Relaxed structures: I4/mmm BaO2(001) on P-6m2 GaSe(0001)

5 cells of BaO2(001) on 6 of GaSe(0001), with [100] along [11-20]; the film is strained by +3.1% and −0.8% in the plane and −0.2% along its normal. The learned potential PET-MAD placed the film on the substrate, for up to three pairs of terminations. DFT then relaxed up to 6 Å on each side of the interface, with the rest of the substrate held and the rest of the film rigid, and the same atoms of each slab alone.

The interface (30 Ba, 48 Ga, 60 O and 48 Se atoms), relaxed in r2SCAN+rVV10:
186
Lattice="3.7598 0 0 0 19.5365 0 0 0 64" pbc="T T F"
Se 3.759 0.003 6.962
Se 1.879 3.259 6.962
Se 3.759 6.515 6.962
Se 1.879 9.771 6.962
Se 3.759 13.027 6.962
Se 1.879 16.284 6.962
Ga 3.758 2.173 8.124
Ga 1.878 5.429 8.124
Ga 3.758 8.685 8.124
Ga 1.878 11.941 8.124
Ga 3.758 15.198 8.124
Ga 1.878 18.454 8.124
Ga 0.001 2.171 10.564
Ga 1.881 5.427 10.564
Ga 0.001 8.683 10.564
Ga 1.881 11.939 10.564
Ga 0.001 15.195 10.564
Ga 1.881 18.451 10.564
Se 0 0 11.725
Se 1.88 3.256 11.725
Se 0 6.512 11.725
Se 1.88 9.768 11.725
Se 0 13.024 11.725
Se 1.88 16.28 11.725
Se 1.88 1.085 14.992
Se 0 4.341 14.992
Se 1.88 7.597 14.992
Se 0 10.854 14.992
Se 1.88 14.11 14.992
Se 0 17.366 14.992
Ga 0 0 16.15
Ga 1.88 3.256 16.15
Ga 0 6.512 16.15
Ga 1.88 9.768 16.15
Ga 0 13.024 16.15
Ga 1.88 16.28 16.15
Ga 0 0 18.582
Ga 1.88 3.256 18.582
Ga 0 6.512 18.582
Ga 1.88 9.768 18.582
Ga 0 13.024 18.582
Ga 1.88 16.28 18.582
Se 1.88 1.085 19.741
Se 0 4.341 19.741
Se 1.88 7.597 19.741
Se 0 10.854 19.741
Se 1.88 14.11 19.741
Se 0 17.366 19.741
Se 0 0 23.007
Se 1.88 3.256 23.007
Se 0 6.512 23.007
Se 1.88 9.768 23.007
Se 0 13.024 23.007
Se 1.88 16.28 23.007
Ga 0 2.171 24.165
Ga 1.88 5.427 24.165
Ga 0 8.683 24.165
Ga 1.88 11.939 24.165
Ga 0 15.195 24.165
Ga 1.88 18.451 24.165
Ga 0 2.171 26.596
Ga 1.88 5.427 26.596
Ga 0 8.683 26.596
Ga 1.88 11.939 26.596
Ga 0 15.195 26.596
Ga 1.88 18.451 26.596
Se 0 0 27.753
Se 1.88 3.256 27.753
Se 0 6.512 27.753
Se 1.88 9.768 27.753
Se 0 13.024 27.753
Se 1.88 16.28 27.753
Se 1.88 1.085 31.02
Se 0 4.341 31.02
Se 1.88 7.597 31.02
Se 0 10.854 31.02
Se 1.88 14.11 31.02
Se 0 17.366 31.02
Ga 0.002 0 32.172
Ga 1.878 3.253 32.178
Ga 0.002 6.511 32.185
Ga 1.877 9.771 32.184
Ga 0.002 13.03 32.18
Ga 1.878 16.282 32.17
Ga 1.88 3.237 34.612
Ga 3.755 6.501 34.628
Ga 1.878 9.778 34.625
Ga 0.004 13.043 34.613
Ga 1.871 16.288 34.592
Ga 0.005 19.529 34.596
Se 3.744 17.362 35.75
Se 1.891 1.064 35.765
Se 3.754 4.322 35.778
Se 1.88 7.599 35.781
Se 3.752 10.873 35.778
Se 1.891 14.127 35.768
O 0.809 1.736 38.586
O 0.791 5.644 38.579
O 0.793 9.563 38.58
O 0.81 13.47 38.587
O 0.774 17.369 38.602
Ba 2.679 3.703 39.347
Ba 2.68 11.502 39.348
Ba 2.673 7.602 39.35
Ba 2.673 15.411 39.356
Ba 2.674 19.331 39.355
O 0.762 1.76 40.074
O 0.808 5.662 40.067
O 0.808 9.544 40.067
O 0.762 13.446 40.074
O 0.841 17.372 40.088
O 2.674 3.7 41.973
O 2.677 7.603 41.974
O 2.674 11.506 41.973
O 2.676 15.413 41.973
O 2.676 19.33 41.973
Ba 0.796 1.744 42.715
Ba 0.796 5.65 42.714
Ba 0.796 9.555 42.714
Ba 0.796 13.461 42.715
Ba 0.795 17.371 42.717
O 2.675 3.696 43.451
O 2.675 7.603 43.451
O 2.675 11.51 43.451
O 2.675 15.418 43.451
O 2.675 19.325 43.451
O 0.796 1.742 45.358
O 0.796 5.649 45.358
O 0.796 9.557 45.358
O 0.796 13.464 45.358
O 0.796 17.371 45.358
Ba 2.676 3.696 46.103
Ba 2.676 7.603 46.103
Ba 2.676 11.51 46.103
Ba 2.676 15.417 46.103
Ba 2.676 19.325 46.103
O 0.796 1.742 46.849
O 0.796 5.649 46.849
O 0.796 9.557 46.849
O 0.796 13.464 46.849
O 0.796 17.371 46.849
O 2.676 3.696 48.756
O 2.676 7.603 48.756
O 2.676 11.51 48.756
O 2.676 15.418 48.756
O 2.676 19.325 48.756
Ba 0.796 1.742 49.501
Ba 0.796 5.649 49.501
Ba 0.796 9.556 49.501
Ba 0.796 13.464 49.501
Ba 0.796 17.371 49.501
O 2.675 3.696 50.247
O 2.675 7.603 50.247
O 2.675 11.51 50.247
O 2.675 15.418 50.247
O 2.675 19.325 50.247
O 0.796 1.742 52.154
O 0.796 5.649 52.154
O 0.796 9.557 52.154
O 0.796 13.464 52.154
O 0.796 17.371 52.154
Ba 2.669 3.689 52.889
Ba 2.669 7.596 52.889
Ba 2.669 11.503 52.889
Ba 2.669 15.411 52.889
Ba 2.669 19.318 52.889
O 0.79 1.743 53.633
O 0.79 5.65 53.633
O 0.79 9.557 53.633
O 0.79 13.465 53.633
O 0.79 17.372 53.633
O 2.67 3.691 55.515
O 2.67 7.598 55.515
O 2.67 11.505 55.515
O 2.67 15.412 55.515
O 2.67 19.32 55.515
Ba 0.789 1.728 56.251
Ba 0.789 5.635 56.251
Ba 0.789 9.542 56.251
Ba 0.789 13.45 56.251
Ba 0.789 17.357 56.251
O 2.671 3.687 57.01
O 2.671 7.594 57.01
O 2.671 11.502 57.01
O 2.671 15.409 57.01
O 2.671 19.316 57.01

The strained slab of I4/mmm BaO2(001) alone (30 Ba and 60 O atoms), relaxed in r2SCAN+rVV10:
90
Lattice="3.7598 0 0 0 19.5365 0 0 0 32" pbc="T T F"
O 0.793 1.745 6.781
O 0.793 5.652 6.781
O 0.793 9.559 6.782
O 0.792 13.466 6.782
O 0.793 17.374 6.781
Ba 2.673 3.697 7.553
Ba 2.673 7.604 7.553
Ba 2.672 11.511 7.553
Ba 2.672 15.418 7.553
Ba 2.672 19.326 7.553
O 0.792 1.746 8.271
O 0.792 5.653 8.271
O 0.792 9.56 8.271
O 0.792 13.468 8.271
O 0.792 17.375 8.271
O 2.673 3.702 10.172
O 2.672 7.609 10.172
O 2.673 11.517 10.171
O 2.673 15.424 10.172
O 2.673 19.331 10.172
Ba 0.794 1.746 10.909
Ba 0.794 5.654 10.909
Ba 0.794 9.561 10.909
Ba 0.794 13.468 10.909
Ba 0.794 17.376 10.909
O 2.675 3.703 11.649
O 2.675 7.61 11.649
O 2.675 11.517 11.649
O 2.675 15.425 11.649
O 2.675 19.332 11.649
O 0.795 1.749 13.556
O 0.795 5.657 13.556
O 0.795 9.564 13.556
O 0.795 13.471 13.556
O 0.795 17.378 13.556
Ba 2.675 3.703 14.301
Ba 2.675 7.61 14.301
Ba 2.675 11.517 14.301
Ba 2.675 15.425 14.301
Ba 2.675 19.332 14.301
O 0.795 1.749 15.047
O 0.795 5.656 15.047
O 0.795 9.564 15.047
O 0.795 13.471 15.047
O 0.795 17.378 15.047
O 2.675 3.703 16.954
O 2.675 7.61 16.954
O 2.675 11.517 16.954
O 2.675 15.425 16.954
O 2.675 19.332 16.954
Ba 0.795 1.749 17.699
Ba 0.795 5.656 17.699
Ba 0.795 9.564 17.699
Ba 0.795 13.471 17.699
Ba 0.795 17.378 17.699
O 2.675 3.703 18.445
O 2.675 7.61 18.445
O 2.675 11.517 18.445
O 2.675 15.425 18.445
O 2.675 19.332 18.445
O 0.795 1.749 20.352
O 0.795 5.657 20.352
O 0.795 9.564 20.352
O 0.795 13.471 20.352
O 0.795 17.378 20.352
Ba 2.669 3.696 21.087
Ba 2.669 7.603 21.087
Ba 2.669 11.51 21.087
Ba 2.669 15.418 21.087
Ba 2.669 19.325 21.087
O 0.79 1.75 21.831
O 0.79 5.657 21.831
O 0.79 9.564 21.831
O 0.79 13.472 21.831
O 0.79 17.379 21.831
O 2.669 3.698 23.713
O 2.669 7.605 23.713
O 2.669 11.512 23.713
O 2.669 15.42 23.713
O 2.669 19.327 23.713
Ba 0.789 1.735 24.449
Ba 0.789 5.642 24.449
Ba 0.789 9.549 24.449
Ba 0.789 13.457 24.449
Ba 0.789 17.364 24.449
O 2.67 3.694 25.208
O 2.67 7.602 25.208
O 2.67 11.509 25.208
O 2.67 15.416 25.208
O 2.67 19.323 25.208

The interface (30 Ba, 48 Ga, 60 O and 48 Se atoms), relaxed in r2SCAN+rVV10:
186
Lattice="3.7598 0 0 0 19.5365 0 0 0 64" pbc="T T F"
Se 1.879 1.089 6.968
Se 3.759 4.345 6.968
Se 1.879 7.601 6.968
Se 3.759 10.857 6.968
Se 1.879 14.113 6.968
Se 3.759 17.369 6.968
Ga 3.757 0.003 8.13
Ga 1.877 3.259 8.13
Ga 3.757 6.515 8.13
Ga 1.877 9.771 8.13
Ga 3.757 13.027 8.13
Ga 1.877 16.283 8.13
Ga 0.001 0 10.571
Ga 1.881 3.256 10.571
Ga 0.001 6.512 10.571
Ga 1.881 9.768 10.571
Ga 0.001 13.024 10.571
Ga 1.881 16.28 10.571
Se 1.88 1.085 11.731
Se 0 4.341 11.731
Se 1.88 7.597 11.731
Se 0 10.854 11.731
Se 1.88 14.11 11.731
Se 0 17.366 11.731
Se 0 0 14.998
Se 1.88 3.256 14.998
Se 0 6.512 14.998
Se 1.88 9.768 14.998
Se 0 13.024 14.998
Se 1.88 16.28 14.998
Ga 0 2.171 16.156
Ga 1.88 5.427 16.156
Ga 0 8.683 16.156
Ga 1.88 11.939 16.156
Ga 0 15.195 16.156
Ga 1.88 18.451 16.156
Ga 0 2.171 18.587
Ga 1.88 5.427 18.587
Ga 0 8.683 18.587
Ga 1.88 11.939 18.587
Ga 0 15.195 18.587
Ga 1.88 18.451 18.587
Se 0 0 19.744
Se 1.88 3.256 19.744
Se 0 6.512 19.744
Se 1.88 9.768 19.744
Se 0 13.024 19.744
Se 1.88 16.28 19.744
Se 1.88 1.085 23.011
Se 0 4.341 23.011
Se 1.88 7.597 23.011
Se 0 10.854 23.011
Se 1.88 14.11 23.011
Se 0 17.366 23.011
Ga 0 0 24.169
Ga 1.88 3.256 24.169
Ga 0 6.512 24.169
Ga 1.88 9.768 24.169
Ga 0 13.024 24.169
Ga 1.88 16.28 24.169
Ga 0 0 26.601
Ga 1.88 3.256 26.601
Ga 0 6.512 26.601
Ga 1.88 9.768 26.601
Ga 0 13.024 26.601
Ga 1.88 16.28 26.601
Se 1.88 1.085 27.759
Se 0 4.341 27.759
Se 1.88 7.597 27.759
Se 0 10.854 27.759
Se 1.88 14.11 27.759
Se 0 17.366 27.759
Se 0 0 31.026
Se 1.88 3.256 31.026
Se 0 6.512 31.026
Se 1.88 9.768 31.026
Se 0 13.024 31.026
Se 1.88 16.28 31.026
Ga 0.002 2.168 32.184
Ga 1.877 5.426 32.191
Ga 0.003 8.687 32.19
Ga 1.877 11.944 32.183
Ga 0.002 15.197 32.176
Ga 1.878 18.45 32.177
Ga 3.759 2.151 34.62
Ga 1.883 5.419 34.636
Ga 0.001 8.695 34.631
Ga 1.874 11.958 34.613
Ga 0.007 15.202 34.598
Ga 1.875 18.439 34.601
Se 1.885 3.238 35.784
Se 3.758 6.518 35.789
Se 1.887 9.79 35.781
Se 3.748 13.04 35.767
Se 1.894 16.273 35.76
Se 3.749 19.512 35.769
O 0.911 0.748 38.595
O 0.928 4.66 38.581
O 0.93 8.576 38.585
O 0.909 12.484 38.599
O 0.946 16.382 38.603
Ba 2.801 2.717 39.356
Ba 2.808 6.614 39.352
Ba 2.801 10.515 39.356
Ba 2.807 14.427 39.361
Ba 2.806 18.345 39.36
O 0.957 0.776 40.081
O 0.916 4.671 40.069
O 0.909 8.556 40.072
O 0.963 12.46 40.085
O 0.879 16.39 40.089
O 2.807 2.715 41.978
O 2.803 6.616 41.978
O 2.807 10.519 41.978
O 2.804 14.43 41.978
O 2.804 18.343 41.978
Ba 0.925 0.758 42.721
Ba 0.925 4.664 42.719
Ba 0.925 8.569 42.719
Ba 0.925 12.475 42.721
Ba 0.926 16.385 42.722
O 2.805 2.709 43.456
O 2.805 6.617 43.456
O 2.805 10.524 43.456
O 2.805 14.431 43.456
O 2.805 18.338 43.456
O 0.925 0.756 45.363
O 0.925 4.663 45.363
O 0.925 8.57 45.363
O 0.925 12.478 45.363
O 0.925 16.385 45.363
Ba 2.805 2.709 46.109
Ba 2.805 6.617 46.109
Ba 2.805 10.524 46.109
Ba 2.805 14.431 46.109
Ba 2.805 18.338 46.109
O 0.925 0.756 46.854
O 0.925 4.663 46.854
O 0.925 8.57 46.854
O 0.925 12.477 46.854
O 0.925 16.385 46.854
O 2.805 2.709 48.761
O 2.805 6.617 48.761
O 2.805 10.524 48.761
O 2.805 14.431 48.761
O 2.805 18.338 48.761
Ba 0.925 0.755 49.507
Ba 0.925 4.663 49.507
Ba 0.925 8.57 49.507
Ba 0.925 12.477 49.507
Ba 0.925 16.385 49.507
O 2.805 2.709 50.252
O 2.805 6.617 50.252
O 2.805 10.524 50.252
O 2.805 14.431 50.252
O 2.805 18.338 50.252
O 0.925 0.756 52.159
O 0.925 4.663 52.159
O 0.925 8.57 52.159
O 0.925 12.478 52.159
O 0.925 16.385 52.159
Ba 2.799 2.702 52.894
Ba 2.799 6.61 52.894
Ba 2.799 10.517 52.894
Ba 2.799 14.424 52.894
Ba 2.799 18.332 52.894
O 0.919 0.756 53.638
O 0.919 4.664 53.638
O 0.919 8.571 53.638
O 0.919 12.478 53.638
O 0.919 16.386 53.638
O 2.799 2.704 55.52
O 2.799 6.612 55.52
O 2.799 10.519 55.52
O 2.799 14.426 55.52
O 2.799 18.333 55.52
Ba 0.919 0.741 56.256
Ba 0.919 4.649 56.256
Ba 0.919 8.556 56.256
Ba 0.919 12.463 56.256
Ba 0.919 16.37 56.256
O 2.8 2.701 57.015
O 2.8 6.608 57.015
O 2.8 10.515 57.015
O 2.8 14.423 57.015
O 2.8 18.33 57.015
